Relaxed structures from a DFT study of interstitial H next to interstitial H in La2O3 (P-3m1)

They can include metastable forms and reference structures, such as a clean host or a free molecule. Learned potentials proposed many of the starting structures, and made any amorphous part.

A periodic cell (2 H, 48 La and 72 O atoms), relaxed in r2SCAN:
122
Lattice="0 13.632 0 11.8057 -6.816 0 0 -6.816 -12.2535" pbc="T T T"
O 11.804 -11.356 -11.367
O 5.899 -7.954 -11.351
O 9.835 -7.953 -11.363
O 3.938 -4.546 -11.361
O 7.864 -4.545 -11.364
O 1.968 -1.134 -11.353
O 5.903 -1.141 -11.357
O 9.84 -1.132 -11.352
O 0.003 2.275 -11.361
O 3.932 2.27 -11.357
O 7.873 2.273 -11.36
O 1.967 5.678 -11.356
La 7.872 -9.088 -10.699
La 11.803 -9.087 -10.704
La 1.964 -5.678 -10.7
La 5.903 -5.681 -10.7
La 9.837 -5.679 -10.701
La 3.936 -2.276 -10.7
La 7.871 -2.274 -10.699
La 1.966 1.136 -10.697
La 5.904 1.133 -10.695
La 9.84 1.142 -10.703
La 0.001 4.545 -10.696
La 3.931 4.54 -10.69
O 9.837 -10.222 -9.197
O 3.921 -6.816 -9.181
O 7.872 -6.814 -9.194
O 11.788 -6.804 -9.198
O 1.966 -3.413 -9.198
O 5.903 -3.415 -9.193
O 9.836 -3.428 -9.2
O 3.951 0.006 -9.188
O 7.866 0.002 -9.194
O 1.961 3.403 -9.186
O 5.895 3.393 -9.183
O 0.014 6.832 -9.192
La 9.836 -7.949 -7.685
La 3.938 -4.549 -7.682
La 7.869 -4.547 -7.683
La 11.796 -4.549 -7.699
La 1.968 -1.155 -7.688
La 5.902 -1.141 -7.684
La 9.82 -1.125 -7.688
La 3.944 2.25 -7.676
La 7.868 2.276 -7.682
La 11.802 2.275 -7.684
La 1.955 5.7 -7.678
La 5.902 5.679 -7.681
O 11.8 -9.087 -7.024
O 5.904 -5.684 -7.021
O 9.838 -5.679 -7.026
O 3.939 -2.279 -7.024
O 7.868 -2.277 -7.024
O 11.759 -2.244 -7.042
O 1.966 1.082 -7.039
O 5.912 1.127 -7.023
O 9.836 1.143 -7.023
O 7.87 4.546 -7.024
O 3.95 4.552 -7.019
O 1.965 7.964 -7.023
H 2.278 3.589 -6.222
H 1.657 3.227 -6.031
O 9.837 -7.948 -5.232
O 11.79 -4.552 -5.234
O 3.941 -4.545 -5.229
O 7.871 -4.546 -5.229
O 1.97 -1.148 -5.23
O 5.905 -1.143 -5.23
O 9.829 -1.127 -5.23
O 3.982 2.244 -5.211
O 7.873 2.277 -5.229
O 11.802 2.279 -5.229
O 1.969 5.734 -5.214
O 5.903 5.679 -5.227
La 11.802 -9.083 -4.571
La 5.905 -5.682 -4.568
La 9.839 -5.679 -4.572
La 3.939 -2.275 -4.569
La 7.872 -2.275 -4.571
La 11.796 -2.249 -4.577
La 1.98 1.116 -4.576
La 5.92 1.125 -4.565
La 9.839 1.141 -4.569
La 3.944 4.549 -4.555
La 7.871 4.547 -4.57
La 1.967 7.971 -4.565
O 5.904 -3.41 -3.056
O 9.846 -3.393 -3.07
O 0.014 0 -3.072
O 3.921 -0.016 -3.061
O 7.874 -0.002 -3.059
O 11.789 -0.006 -3.065
O 1.974 3.413 -3.068
O 5.904 3.428 -3.053
O 9.837 3.415 -3.06
O 3.953 6.805 -3.055
O 7.869 6.814 -3.059
O 1.969 10.229 -3.055
La 7.868 -4.544 -1.554
La 1.97 -1.138 -1.553
La 5.901 -1.142 -1.55
La 9.837 -1.133 -1.558
La 0.004 2.276 -1.563
La 3.934 2.271 -1.557
La 7.87 2.275 -1.554
La 1.969 5.68 -1.556
La 5.904 5.679 -1.552
La 9.838 5.681 -1.553
La -0.001 9.092 -1.553
La 3.938 9.087 -1.55
O 9.841 -5.677 -0.902
O 3.937 -2.276 -0.887
O 7.868 -2.273 -0.894
O 1.968 1.138 -0.897
O 5.901 1.133 -0.901
O 9.838 1.141 -0.896
O 0.003 4.546 -0.896
O 3.932 4.541 -0.892
O 7.876 4.545 -0.889
O 11.803 4.546 -0.892
O 1.967 7.95 -0.9
O 5.905 7.953 -0.89

A periodic cell (2 H, 48 La and 72 O atoms, charge -2), relaxed in r2SCAN:
122
Lattice="0 13.632 0 11.8057 -6.816 0 0 -6.816 -12.2535" pbc="T T T"
O 9.841 -7.954 -11.393
O 5.91 -7.946 -11.37
O 0 -4.536 -11.414
O 3.935 -4.544 -11.384
O 1.964 -1.138 -11.394
O 5.895 -1.13 -11.37
O 7.87 2.272 -11.384
O 7.876 -4.538 -11.338
O 9.835 -1.133 -11.342
O 0 2.281 -11.311
O 3.929 2.278 -11.338
O 1.971 5.683 -11.342
La 7.873 -9.089 -10.723
La 1.955 -5.674 -10.704
La 5.904 -5.668 -10.689
La 9.845 -5.695 -10.664
La 0 -2.267 -10.739
La 3.932 -2.273 -10.723
La 7.856 -2.264 -10.686
La 1.96 1.121 -10.664
La 5.902 1.148 -10.689
La 9.85 1.142 -10.704
La 0 4.562 -10.656
La 3.95 4.552 -10.686
O 0 -0.075 -9.256
O 0 6.903 -9.269
O 9.844 -10.233 -9.22
O 3.967 -6.786 -9.214
O 7.89 -6.844 -9.222
O 1.962 -3.417 -9.22
O 5.862 -3.395 -9.237
O 9.813 -3.397 -9.174
O 3.915 -0.028 -9.222
O 7.838 0.03 -9.214
O 1.992 3.419 -9.174
O 5.943 3.421 -9.237
La 9.855 -7.997 -7.697
La 3.954 -4.548 -7.692
La 1.951 -1.181 -7.697
La 5.84 -1.099 -7.697
La 7.851 2.268 -7.692
La 5.966 5.717 -7.697
La 0 9.059 -7.693
La 7.957 -4.496 -7.622
La 9.783 -1.164 -7.636
La 3.848 2.32 -7.622
La 0 2.355 -7.553
La 2.022 5.651 -7.636
O 9.855 -5.785 -7.073
O 7.755 -2.215 -7.06
O 1.951 1.031 -7.073
O 4.05 4.601 -7.06
O 0 4.703 -7.126
O 5.92 -5.663 -7.042
O 0 -2.295 -7.016
O 3.927 -2.281 -7.016
O 9.828 1.148 -7.039
O 5.885 1.153 -7.042
O 7.879 4.536 -7.016
O 1.978 7.964 -7.039
H 9.836 -3.405 -6.127
H 1.969 3.411 -6.127
O 9.828 -7.958 -5.215
O 7.755 -4.595 -5.194
O 3.927 -4.529 -5.238
O 1.978 -1.142 -5.215
O 5.92 -1.147 -5.211
O 9.855 -1.025 -5.18
O 4.05 2.221 -5.194
O 7.879 2.287 -5.238
O 5.885 5.669 -5.211
O 1.951 5.791 -5.18
O 0 9.117 -5.238
O 0 2.12 -5.128
La 0 4.467 -4.7
La 5.84 -5.71 -4.556
La 9.783 -5.645 -4.618
La 3.954 -2.262 -4.562
La 7.957 -2.314 -4.631
La 0 -2.237 -4.56
La 5.966 1.106 -4.556
La 2.022 1.171 -4.618
La 9.855 1.187 -4.556
La 3.848 4.502 -4.631
La 7.851 4.554 -4.562
La 1.951 8.003 -4.556
O 9.813 -3.413 -3.079
O 1.993 3.403 -3.079
O 5.863 -3.415 -3.016
O 0 -0.08 -2.985
O 3.967 -0.023 -3.039
O 7.89 0.035 -3.031
O 5.943 3.402 -3.016
O 9.844 3.424 -3.034
O 7.838 6.793 -3.039
O 0 6.898 -2.998
O 3.915 6.851 -3.031
O 1.962 10.24 -3.034
La 7.856 -4.546 -1.567
La 5.904 -1.141 -1.564
La 9.845 -1.115 -1.589
La 0 2.261 -1.597
La 3.949 2.27 -1.567
La 1.96 5.701 -1.589
La 5.902 5.675 -1.564
La 1.955 -1.135 -1.549
La 7.873 2.28 -1.53
La 9.85 5.681 -1.549
La 0 9.09 -1.514
La 3.932 9.096 -1.53
O 9.835 -5.677 -0.912
O 3.935 -2.266 -0.869
O 7.876 -2.272 -0.915
O 1.971 1.139 -0.912
O 5.91 1.137 -0.884
O 9.841 1.145 -0.86
O 0 4.542 -0.943
O 3.929 4.544 -0.915
O 7.87 4.55 -0.869
O 1.964 7.961 -0.86
O 5.895 7.953 -0.884
O 0 11.358 -0.84

The perfect supercell (96 La and 144 O atoms), relaxed in r2SCAN:
240
Lattice="-11.8057 0 -12.2535 11.8057 0 -12.2535 -11.8057 -13.632 0" pbc="T T T"
O -3.936 -4.544 -23.611
La -9.839 -12.496 -22.952
La -7.871 -9.088 -22.952
La -5.904 -5.68 -22.952
O -9.839 -10.224 -21.443
O -7.871 -6.816 -21.444
O -3.936 -6.816 -21.443
O -1.968 -3.408 -21.443
O 0 0 -21.443
La -11.806 -11.36 -19.935
La -7.871 -11.36 -19.935
La -9.839 -7.952 -19.935
La -5.903 -7.952 -19.935
La -7.871 -4.544 -19.935
La -3.936 -4.544 -19.935
La -0.001 -4.544 -19.935
La -1.968 -1.136 -19.935
La 1.967 -1.136 -19.935
O -13.774 -12.496 -19.275
O -9.839 -12.496 -19.275
O -5.903 -12.496 -19.275
O -11.806 -9.088 -19.275
O -7.871 -9.088 -19.275
O -3.936 -9.088 -19.275
O -9.839 -5.68 -19.275
O -5.904 -5.68 -19.275
O -1.968 -5.68 -19.275
O -3.936 -2.272 -19.275
O 0 -2.272 -19.275
O -15.742 -11.36 -17.485
O -11.806 -11.36 -17.485
O -7.871 -11.36 -17.485
O -3.936 -11.36 -17.485
O -9.839 -7.952 -17.485
O -5.904 -7.952 -17.485
O -1.968 -7.952 -17.485
O -7.871 -4.544 -17.485
O -3.936 -4.544 -17.485
O -0.001 -4.544 -17.485
O -5.904 -1.136 -17.485
O -1.968 -1.136 -17.485
O 1.967 -1.136 -17.485
La -17.709 -12.496 -16.825
La -13.774 -12.496 -16.825
La -9.839 -12.496 -16.825
La -5.903 -12.496 -16.825
La -11.806 -9.088 -16.825
La -7.871 -9.088 -16.825
La -3.936 -9.088 -16.825
La -9.839 -5.68 -16.825
La -5.904 -5.68 -16.825
La -1.968 -5.68 -16.825
La 1.967 -5.68 -16.825
La -7.871 -2.272 -16.825
La -3.936 -2.272 -16.825
La -0.001 -2.272 -16.825
La 3.935 -2.272 -16.825
O -13.774 -10.224 -15.316
O -9.839 -10.224 -15.317
O -5.903 -10.224 -15.317
O -1.969 -10.224 -15.316
O -11.806 -6.816 -15.316
O -7.871 -6.816 -15.317
O -3.937 -6.816 -15.317
O -0.001 -6.816 -15.317
O -9.839 -3.408 -15.317
O -5.904 -3.408 -15.317
O -1.969 -3.408 -15.317
O 1.967 -3.408 -15.317
O -7.871 -0.001 -15.316
O -3.936 0 -15.317
O -0.001 0 -15.317
O 3.935 0 -15.317
O 7.87 0 -15.317
La -19.677 -11.36 -13.808
La -15.742 -11.36 -13.808
La -11.806 -11.36 -13.809
La -7.871 -11.36 -13.809
La -3.936 -11.36 -13.809
La -0.001 -11.36 -13.809
La -13.774 -7.952 -13.808
La -9.839 -7.952 -13.809
La -5.904 -7.952 -13.809
La -1.968 -7.952 -13.809
La 1.967 -7.953 -13.809
La -11.806 -4.544 -13.808
La -7.871 -4.544 -13.808
La -3.936 -4.544 -13.809
La -0.001 -4.544 -13.809
La 3.934 -4.544 -13.808
La -9.839 -1.136 -13.808
La -5.904 -1.136 -13.808
La -1.968 -1.136 -13.809
La 1.967 -1.136 -13.809
La 5.902 -1.136 -13.808
O -21.644 -12.496 -13.148
O -17.709 -12.496 -13.148
O -13.774 -12.496 -13.149
O -9.839 -12.496 -13.149
O -5.903 -12.496 -13.149
O -1.968 -12.496 -13.148
O -15.742 -9.088 -13.148
O -11.806 -9.088 -13.148
O -7.871 -9.088 -13.149
O -3.936 -9.088 -13.149
O -0.001 -9.088 -13.149
O -13.774 -5.68 -13.148
O -9.839 -5.68 -13.148
O -5.904 -5.68 -13.148
O -1.968 -5.68 -13.149
O 1.967 -5.68 -13.149
O 5.902 -5.68 -13.148
O -11.806 -2.272 -13.148
O -7.871 -2.272 -13.148
O -3.936 -2.272 -13.149
O -0.001 -2.272 -13.149
O 3.935 -2.272 -13.149
O 7.87 -2.272 -13.148
O -19.677 -11.36 -11.358
O -15.741 -11.36 -11.358
O -11.806 -11.36 -11.358
O -7.871 -11.36 -11.359
O -3.936 -11.36 -11.358
O -0.001 -11.36 -11.358
O -17.709 -7.952 -11.358
O -13.774 -7.952 -11.358
O -9.839 -7.952 -11.358
O -5.904 -7.952 -11.358
O -1.968 -7.952 -11.359
O 1.967 -7.952 -11.358
O -11.806 -4.544 -11.358
O -7.871 -4.544 -11.358
O -3.936 -4.544 -11.358
O -0.001 -4.544 -11.358
O 3.934 -4.544 -11.358
O -9.839 -1.136 -11.358
O -5.903 -1.136 -11.358
O -1.968 -1.136 -11.358
O 1.967 -1.136 -11.359
O 5.902 -1.136 -11.358
O 9.837 -1.136 -11.358
La -17.709 -12.496 -10.698
La -13.774 -12.496 -10.698
La -9.839 -12.496 -10.698
La -5.904 -12.496 -10.698
La -1.968 -12.496 -10.698
La -15.742 -9.088 -10.698
La -11.806 -9.088 -10.698
La -7.871 -9.088 -10.698
La -3.936 -9.088 -10.698
La -0.001 -9.088 -10.698
La -13.774 -5.68 -10.698
La -9.839 -5.68 -10.698
La -5.903 -5.68 -10.698
La -1.968 -5.68 -10.699
La 1.967 -5.68 -10.698
La -11.806 -2.272 -10.698
La -7.871 -2.272 -10.698
La -3.936 -2.272 -10.698
La -0.001 -2.272 -10.698
La 3.935 -2.272 -10.698
La 7.87 -2.272 -10.698
O -17.709 -10.224 -9.19
O -13.774 -10.224 -9.19
O -9.839 -10.224 -9.19
O -5.904 -10.224 -9.19
O -1.968 -10.224 -9.19
O -11.806 -6.816 -9.19
O -7.871 -6.816 -9.19
O -3.936 -6.816 -9.19
O -0.001 -6.816 -9.191
O -9.838 -3.408 -9.189
O -5.903 -3.408 -9.19
O -1.968 -3.408 -9.19
O 1.967 -3.407 -9.19
O 5.902 -3.408 -9.19
O -7.871 0 -9.19
O -3.935 0 -9.19
O -0.001 0 -9.19
O 3.934 0 -9.19
O 7.87 0 -9.19
La -15.742 -11.36 -7.682
La -11.806 -11.36 -7.681
La -7.871 -11.36 -7.682
La -3.936 -11.36 -7.682
La -13.774 -7.952 -7.682
La -9.839 -7.952 -7.682
La -5.904 -7.952 -7.682
La -1.968 -7.952 -7.682
La -7.871 -4.544 -7.682
La -3.936 -4.544 -7.682
La -0.001 -4.544 -7.682
La -5.903 -1.136 -7.682
La -1.969 -1.136 -7.682
La 1.967 -1.136 -7.682
La 5.902 -1.136 -7.682
O -13.774 -12.496 -7.021
O -9.839 -12.496 -7.022
O -5.904 -12.496 -7.022
O -11.806 -9.088 -7.021
O -7.871 -9.088 -7.022
O -3.936 -9.088 -7.022
O -9.839 -5.68 -7.022
O -5.903 -5.68 -7.022
O -1.968 -5.68 -7.022
O -7.871 -2.272 -7.021
O -3.936 -2.272 -7.021
O -0.001 -2.272 -7.021
O 3.934 -2.272 -7.022
O -11.806 -11.36 -5.231
O -7.871 -11.36 -5.231
O -9.839 -7.952 -5.231
O -5.903 -7.952 -5.232
O -1.968 -7.952 -5.231
O -7.871 -4.544 -5.231
O -3.936 -4.544 -5.232
O -0.001 -4.544 -5.231
O -5.903 -1.136 -5.231
O -1.968 -1.136 -5.231
O 1.967 -1.136 -5.231
La -13.774 -12.496 -4.571
La -9.839 -12.496 -4.571
La -11.806 -9.088 -4.571
La -7.871 -9.088 -4.571
La -3.936 -9.088 -4.572
La -5.903 -5.68 -4.571
La -1.968 -5.68 -4.571
La -3.936 -2.272 -4.571
La -0.001 -2.272 -4.571
O -9.839 -10.224 -3.063
O -5.904 -10.224 -3.063
O -7.871 -6.816 -3.063
O -3.936 -6.816 -3.063
O -5.903 -3.408 -3.063
O -1.968 -3.409 -3.063
O -0.001 0 -3.063
La -5.904 -7.952 -1.555
La -3.936 -4.544 -1.555
La -1.968 -1.136 -1.555
O -7.871 -9.088 -0.895

A periodic cell (2 H, 96 La and 144 O atoms, charge +2), relaxed in r2SCAN:
242
Lattice="-11.8057 0 -12.2535 11.8057 0 -12.2535 -11.8057 -13.632 0" pbc="T T T"
O -3.936 -4.564 -23.626
La -5.901 -5.687 -22.956
La -9.7 -12.459 -22.903
La -7.829 -9.07 -22.94
H -11.898 -13.023 -21.801
O -5.897 -10.217 -21.434
O -9.631 -10.115 -21.414
O -7.853 -6.825 -21.437
O -3.924 -6.807 -21.433
O -1.973 -3.41 -21.427
O -0.004 -0.258 -21.342
La -7.838 -11.323 -19.914
La -9.787 -7.951 -19.916
La -5.883 -7.938 -19.918
La -3.938 -4.551 -19.921
La -0.007 -4.56 -19.912
La -7.869 -4.546 -19.937
La -2.002 -1.189 -19.869
La 2 -1.199 -19.878
La -11.737 -11.332 -19.837
O -13.741 -12.486 -19.321
O -9.833 -12.515 -19.295
O -5.894 -12.499 -19.277
O -11.81 -9.092 -19.298
O -3.93 -9.084 -19.271
O -9.836 -5.679 -19.28
O -5.904 -5.671 -19.265
O -1.976 -5.676 -19.256
O -7.832 -9.07 -19.214
O -3.972 -2.269 -19.249
O -0.006 -2.286 -19.233
O -15.746 -11.379 -17.476
O -7.87 -11.361 -17.47
O -3.934 -11.351 -17.489
O -9.837 -7.958 -17.475
O -5.885 -7.938 -17.458
O -1.966 -7.949 -17.497
O -7.877 -4.539 -17.492
O -3.94 -4.537 -17.467
O 1.982 -1.158 -17.469
O -5.94 -1.126 -17.456
O -1.986 -1.143 -17.463
O -11.783 -11.358 -17.443
O -0.001 -4.572 -17.444
La -17.724 -12.488 -16.805
La -13.767 -12.501 -16.811
La -9.815 -12.518 -16.794
La -5.902 -12.494 -16.826
La -11.801 -9.075 -16.797
La -7.86 -9.08 -16.801
La -3.931 -9.072 -16.824
La -9.834 -5.682 -16.824
La -5.912 -5.668 -16.813
La -1.992 -5.685 -16.808
La 1.989 -5.682 -16.821
La -7.9 -2.284 -16.818
La -3.971 -2.269 -16.793
La -0.001 -2.29 -16.794
La 3.962 -2.285 -16.806
O -19.776 -13.571 -15.273
O -3.897 -13.612 -15.308
O -13.773 -10.229 -15.335
O -9.832 -10.224 -15.305
O -5.877 -10.233 -15.307
O -1.943 -10.216 -15.286
O -11.799 -6.817 -15.324
O -7.867 -6.806 -15.322
O -3.916 -6.811 -15.31
O -9.836 -3.391 -15.337
O -5.931 -3.391 -15.316
O -1.973 -3.428 -15.295
O 1.975 -3.424 -15.313
O -3.943 -0.001 -15.314
O -0.001 -0.015 -15.328
O 3.932 -0.002 -15.33
O 0.002 -6.93 -15.25
La -0.022 -11.37 -14.041
La -19.698 -11.354 -13.808
La -15.745 -11.372 -13.813
La -11.806 -11.363 -13.812
La -7.88 -11.354 -13.815
La -3.958 -11.342 -13.838
La -13.776 -7.956 -13.81
La -9.837 -7.951 -13.81
La -1.928 -7.993 -13.776
La 1.963 -7.973 -13.809
La -5.911 -7.928 -13.825
La -11.8 -4.559 -13.826
La -3.92 -4.561 -13.802
La -0.001 -4.561 -13.802
La 3.93 -4.553 -13.812
La -7.878 -4.52 -13.806
La -9.86 -1.077 -13.776
La -5.912 -1.141 -13.8
La -1.973 -1.147 -13.809
La 1.965 -1.149 -13.806
La 5.902 -1.138 -13.813
O -17.721 -12.5 -13.159
O -13.773 -12.503 -13.158
O -9.843 -12.505 -13.157
O -5.911 -12.498 -13.161
O -15.739 -9.098 -13.164
O -11.807 -9.09 -13.156
O -7.868 -9.083 -13.159
O -3.942 -9.068 -13.155
O -13.773 -5.685 -13.165
O -9.831 -5.678 -13.155
O -5.91 -5.66 -13.153
O 1.966 -5.693 -13.15
O 5.899 -5.684 -13.16
O -11.794 -2.284 -13.158
O -3.948 -2.28 -13.153
O -0.002 -2.289 -13.154
O 3.938 -2.276 -13.156
O 7.868 -2.279 -13.163
O -1.926 -12.473 -13.109
O -1.959 -5.717 -13.131
O -7.905 -2.241 -13.137
O -21.769 -12.385 -13.013
O 0.034 -9.254 -13.011
O -19.644 -11.354 -11.376
O -15.736 -11.365 -11.366
O -11.81 -11.361 -11.363
O -7.893 -11.352 -11.368
O -3.994 -11.335 -11.388
O -13.773 -7.956 -11.363
O -9.844 -7.95 -11.361
O -17.679 -7.944 -11.37
O -5.931 -7.922 -11.373
O 1.992 -7.935 -11.372
O -11.806 -4.576 -11.379
O -3.926 -4.558 -11.357
O -0.002 -4.555 -11.357
O -7.88 -4.522 -11.356
O 3.941 -4.544 -11.362
O 9.83 -1.198 -11.388
O -5.909 -1.142 -11.362
O -1.972 -1.144 -11.366
O 1.964 -1.143 -11.359
O 5.903 -1.138 -11.374
O -1.933 -7.995 -11.33
O -9.862 -1.084 -11.331
La -2.231 -12.648 -10.774
La -17.68 -12.507 -10.702
La -13.771 -12.505 -10.707
La -9.854 -12.501 -10.707
La -5.967 -12.502 -10.706
La -15.731 -9.095 -10.707
La -11.807 -9.094 -10.703
La -7.887 -9.081 -10.706
La -3.998 -9.037 -10.732
La 0.101 -8.991 -10.652
La -13.776 -5.698 -10.702
La -9.833 -5.689 -10.699
La -5.917 -5.652 -10.703
La -1.964 -5.695 -10.696
La 1.979 -5.658 -10.7
La -11.796 -2.351 -10.727
La -7.884 -2.255 -10.694
La -3.938 -2.281 -10.705
La -0.007 -2.279 -10.708
La 3.934 -2.274 -10.709
La 7.835 -2.325 -10.701
O -0.202 -11.484 -10.251
H -1.472 -10.619 -9.552
O -19.701 -13.593 -9.247
O -13.776 -10.227 -9.194
O -9.838 -10.216 -9.199
O -5.909 -10.216 -9.185
O 0.024 -6.869 -9.241
O -11.812 -6.801 -9.185
O -7.879 -6.801 -9.192
O -3.927 -6.838 -9.188
O -9.858 -3.391 -9.191
O -5.892 -3.411 -9.194
O -1.965 -3.411 -9.189
O 1.965 -3.419 -9.198
O 5.916 -3.403 -9.206
O -3.947 -0.011 -9.203
O -0.008 -0.005 -9.201
O 3.948 0.001 -9.212
O 7.862 -0.003 -9.243
O -2.183 -10.107 -9.1
La -11.816 -11.356 -7.699
La -15.741 -11.346 -7.692
La -7.882 -11.343 -7.695
La -5.9 -7.954 -7.679
La -13.776 -7.942 -7.691
La -9.835 -7.943 -7.694
La -7.858 -4.56 -7.681
La -3.935 -4.534 -7.688
La 0.013 -4.53 -7.684
La -5.875 -1.135 -7.678
La -1.961 -1.145 -7.7
La 1.961 -1.138 -7.706
La 5.869 -1.144 -7.668
La -3.986 -11.371 -7.628
La -1.989 -7.902 -7.635
O -9.843 -12.492 -7.055
O -13.781 -12.502 -7.042
O -5.922 -12.506 -7.012
O -11.804 -9.087 -7.044
O -7.868 -9.079 -7.029
O -3.932 -9.095 -6.996
O -9.833 -5.672 -7.018
O -5.892 -5.683 -7.024
O -1.958 -5.662 -7.022
O -7.84 -2.28 -7.02
O -3.931 -2.271 -7.023
O 0.005 -2.278 -7.034
O 3.925 -2.276 -7.031
O -7.875 -11.35 -5.25
O 1.96 -1.133 -5.263
O -11.82 -11.364 -5.223
O -5.899 -7.955 -5.228
O -9.833 -7.949 -5.247
O -1.963 -7.938 -5.221
O -7.862 -4.552 -5.233
O -3.927 -4.542 -5.235
O 0.005 -4.541 -5.234
O -5.886 -1.132 -5.226
O -1.957 -1.142 -5.242
La -13.801 -12.514 -4.623
La -9.824 -12.502 -4.624
La -11.802 -9.065 -4.619
La -7.863 -9.079 -4.579
La -3.932 -9.089 -4.554
La -5.891 -5.682 -4.571
La -1.963 -5.667 -4.56
La -3.928 -2.279 -4.574
La 0.014 -2.28 -4.579
O -9.875 -10.244 -3.059
O -5.922 -10.238 -3.074
O -7.888 -6.831 -3.068
O -3.937 -6.817 -3.073
O -5.903 -3.409 -3.081
O -1.96 -3.39 -3.065
O -11.785 -13.614 -3.039
La -5.902 -7.955 -1.563
La -3.939 -4.555 -1.564
La -1.966 -1.16 -1.584
O -7.867 -9.089 -0.908
